Relaxed crystal structures

Ho5Tl4 (P63/mcm), relaxed in r2SCAN+rVV10:
{"group": "P6_3/mcm", "cell": {"a": 9.159, "c": 6.635}, "sites": [["Ho", "4d", "1/3", "2/3", 0], ["Ho", "6g", 0.2858, 0, 0.25], ["Tl", "2b", 0, 0, 0], ["Tl", "6g", 0.6234, 0, 0.25]]}

Zr5Ga4 (P63/mcm), relaxed in r2SCAN+rVV10:
{"group": "P6_3/mcm", "cell": {"a": 8.362, "c": 5.724}, "sites": [["Zr", "4d", "1/3", "2/3", 0], ["Zr", "6g", 0.2758, 0, 0.25], ["Ga", "2b", 0, 0, 0], ["Ga", "6g", 0.6212, 0, 0.25]]}

Zr5Ga4 (P63/mcm), relaxed in PBEsol:
{"group": "P6_3/mcm", "cell": {"a": 8.312, "c": 5.662}, "sites": [["Zr", "4d", "1/3", "2/3", 0], ["Zr", "6g", 0.2781, 0, 0.25], ["Ga", "2b", 0, 0, 0], ["Ga", "6g", 0.6223, 0, 0.25]]}

Dy4Tl5 (P63/mcm), relaxed in r2SCAN+rVV10:
{"group": "P6_3/mcm", "cell": {"a": 9.229, "c": 6.488}, "sites": [["Dy", "2b", 0, 0, 0], ["Dy", "6g", 0.3701, 0, 0.25], ["Tl", "4d", "1/3", "2/3", 0], ["Tl", "6g", 0.7025, 0, 0.25]]}

Zr5In4 (P63/mcm), relaxed in PBEsol:
{"group": "P6_3/mcm", "cell": {"a": 8.724, "c": 5.915}, "sites": [["Zr", "4d", "1/3", "2/3", 0], ["Zr", "6g", 0.2953, 0, 0.25], ["In", "2b", 0, 0, 0], ["In", "6g", 0.6288, 0, 0.25]]}

Zr5Al4 (P63/mcm), relaxed in r2SCAN+rVV10:
{"group": "P6_3/mcm", "cell": {"a": 8.426, "c": 5.777}, "sites": [["Zr", "4d", "1/3", "2/3", 0], ["Zr", "6g", 0.2907, 0, 0.25], ["Al", "2b", 0, 0, 0], ["Al", "6g", 0.6306, 0, 0.25]]}
